Relaxed structures: Al0.4375Ga0.5625As/AlAs0.4375P0.5625 on AlAs0.3125P0.6875(110)

Each layer is strained to the substrate's lattice, and an alloy is one quasirandom cell.

Bulk Al0.4375Ga0.5625As, strained in its (110) plane (7 Al, 16 As and 9 Ga atoms), relaxed in r2SCAN+rVV10:
32
Lattice="7.8164 0 0 0 11.054 0 0 0 8.1166" pbc="T T T"
Al 3.91 0.015 1.015
Al 7.814 0.016 1.014
As 1.952 4.127 1.012
As 5.866 4.128 1.014
Al 0 5.546 1.013
Ga 3.911 5.538 1.013
As 1.954 9.655 1.016
As 5.862 9.653 1.012
As 0.002 1.367 3.044
As 3.906 1.364 3.046
Al 1.956 2.784 3.047
Ga 5.86 2.778 3.047
As 0.001 6.891 3.046
As 3.908 6.893 3.045
Al 1.954 8.306 3.045
Al 5.863 8.303 3.043
Ga 3.911 0.019 5.076
Ga 7.814 0.019 5.075
As 1.955 4.131 5.075
As 5.862 4.13 5.073
Ga 3.91 5.543 5.076
Ga 7.815 5.542 5.076
As 1.955 9.656 5.072
As 5.861 9.655 5.073
As 0 1.367 7.102
As 3.908 1.366 7.101
Ga 1.956 2.781 7.097
Ga 5.86 2.781 7.098
As 0.002 6.893 7.101
As 3.904 6.895 7.102
Al 1.953 8.314 7.101
Ga 5.861 8.303 7.098

Bulk AlAs0.4375P0.5625, strained in its (110) plane (16 Al, 7 As and 9 P atoms), relaxed in r2SCAN+rVV10:
32
Lattice="7.8164 0 0 0 11.054 0 0 0 7.8679" pbc="T T T"
Al 7.814 0.051 0.935
Al 3.956 5.525 0.933
Al 7.768 5.515 0.939
Al 3.911 0.086 0.976
As 1.961 4.129 0.962
P 5.856 4.128 0.962
As 1.963 9.683 0.959
As 5.853 9.68 0.96
P 3.924 1.404 2.966
As 7.802 1.405 2.966
Al 1.996 2.778 2.999
Al 5.822 2.822 2.953
As 3.924 6.878 2.965
As 7.801 6.877 2.965
Al 1.954 8.293 2.952
Al 5.862 8.338 2.998
Al 3.956 0.041 4.926
P 1.961 4.133 4.939
P 5.856 4.13 4.938
As 1.963 9.684 4.942
P 5.854 9.683 4.941
Al 7.769 0.005 4.966
Al 3.911 5.48 4.968
Al 7.813 5.471 4.961
Al 1.957 2.723 6.836
Al 5.856 8.257 6.837
P 3.923 1.404 6.87
P 7.802 1.407 6.869
Al 5.859 2.768 6.881
P 3.923 6.884 6.869
P 7.801 6.882 6.869
Al 1.959 8.211 6.882

A superlattice of the two layers (46 Al, 46 As, 18 Ga and 18 P atoms), relaxed in r2SCAN:
128
Lattice="7.8164 0 0 0 11.054 0 0 0 31.9689" pbc="T T T"
Al 3.911 0.031 0.957
Al 7.813 0.033 0.971
As 1.949 4.13 0.983
As 5.869 4.131 0.991
Ga 3.912 5.553 0.988
Al 7.815 5.568 0.977
As 1.953 9.656 0.994
As 5.863 9.654 0.978
As 0.005 1.371 3.015
As 3.903 1.369 3.006
Al 1.955 2.798 3.025
Ga 5.861 2.785 3.028
As 0.002 6.904 3.018
As 3.907 6.907 3.022
Al 1.953 8.325 3.032
Al 5.864 8.321 3.021
Ga 3.911 0.033 5.049
Ga 7.815 0.031 5.053
As 1.955 4.14 5.054
As 5.862 4.139 5.054
Ga -0.001 5.553 5.051
Ga 3.91 5.553 5.053
As 1.956 9.667 5.06
As 5.861 9.666 5.053
As 0 1.378 7.081
As 3.909 1.375 7.081
Ga 1.956 2.791 7.078
Ga 5.861 2.791 7.082
As 0.002 6.902 7.08
As 3.904 6.903 7.081
Al 1.953 8.322 7.085
Ga 5.861 8.312 7.078
Al 3.91 0.026 9.114
Al 7.814 0.025 9.109
As 1.951 4.136 9.111
As 5.867 4.136 9.119
Ga 3.911 5.546 9.109
Al 0 5.555 9.111
As 1.954 9.667 9.114
As 5.862 9.665 9.109
As 0.003 1.375 11.138
Al 1.955 2.792 11.144
As 0.001 6.905 11.14
As 3.908 6.908 11.135
Al 1.954 8.321 11.143
Al 5.863 8.315 11.139
As 3.905 1.372 11.15
Ga 5.86 2.785 11.155
Ga 3.914 0.029 13.187
Ga 7.812 0.033 13.172
As 1.954 4.145 13.168
As 5.863 4.143 13.183
Ga 3.911 5.555 13.16
Ga 7.814 5.559 13.173
As 1.953 9.665 13.176
As 5.863 9.664 13.172
As 3.915 1.387 15.214
As 7.81 1.39 15.193
Ga 1.956 2.795 15.194
Ga 5.86 2.819 15.234
As 3.91 6.893 15.191
As 7.813 6.893 15.21
Al 1.957 8.314 15.201
Ga 5.858 8.318 15.201
Al 0 0.03 17.212
As 1.961 4.131 17.228
P 5.854 4.122 17.218
Al 3.957 5.507 17.195
Al 7.766 5.493 17.21
As 1.966 9.68 17.211
As 5.853 9.68 17.23
Al 3.91 0.069 17.268
P 3.925 1.399 19.238
As 7.801 1.398 19.226
Al 5.822 2.811 19.204
As 3.924 6.868 19.22
As 7.8 6.867 19.223
Al 1.954 8.274 19.194
Al 1.996 2.763 19.253
Al 5.862 8.322 19.253
Al 3.954 0.028 21.186
P 1.96 4.124 21.192
P 5.856 4.123 21.188
Al 3.911 5.472 21.222
Al 7.814 5.463 21.217
As 1.962 9.671 21.183
P 5.854 9.671 21.194
Al 7.769 11.048 21.22
P 3.922 1.393 23.125
P 7.802 1.395 23.123
Al 1.956 2.716 23.091
Al 5.859 2.758 23.129
P 3.922 6.876 23.124
P 7.802 6.875 23.123
Al 1.959 8.204 23.129
Al 5.856 8.248 23.091
Al 7.814 0.039 25.057
Al 3.911 0.074 25.095
As 1.959 4.122 25.084
P 5.856 4.121 25.075
Al 3.955 5.517 25.056
Al 7.768 5.508 25.06
As 1.963 9.67 25.077
As 5.854 9.668 25.083
P 3.924 1.395 27.078
As 7.802 1.393 27.088
Al 1.995 2.767 27.119
Al 5.822 2.812 27.063
As 3.923 6.867 27.092
As 7.8 6.866 27.087
Al 1.953 8.28 27.071
Al 5.862 8.327 27.12
Al 3.952 0.029 29.032
P 5.855 4.119 29.046
P 1.961 4.12 29.062
Al 3.909 5.471 29.1
Al 7.815 5.459 29.084
As 1.963 9.674 29.055
P 5.852 9.672 29.061
Al 7.771 11.045 29.088
P 3.915 1.38 30.976
P 7.809 1.383 30.998
Al 1.956 2.713 30.959
Al 5.859 2.726 30.961
P 3.915 6.882 30.998
P 7.807 6.885 30.981
Al 1.958 8.208 30.997
Al 5.856 8.242 30.953
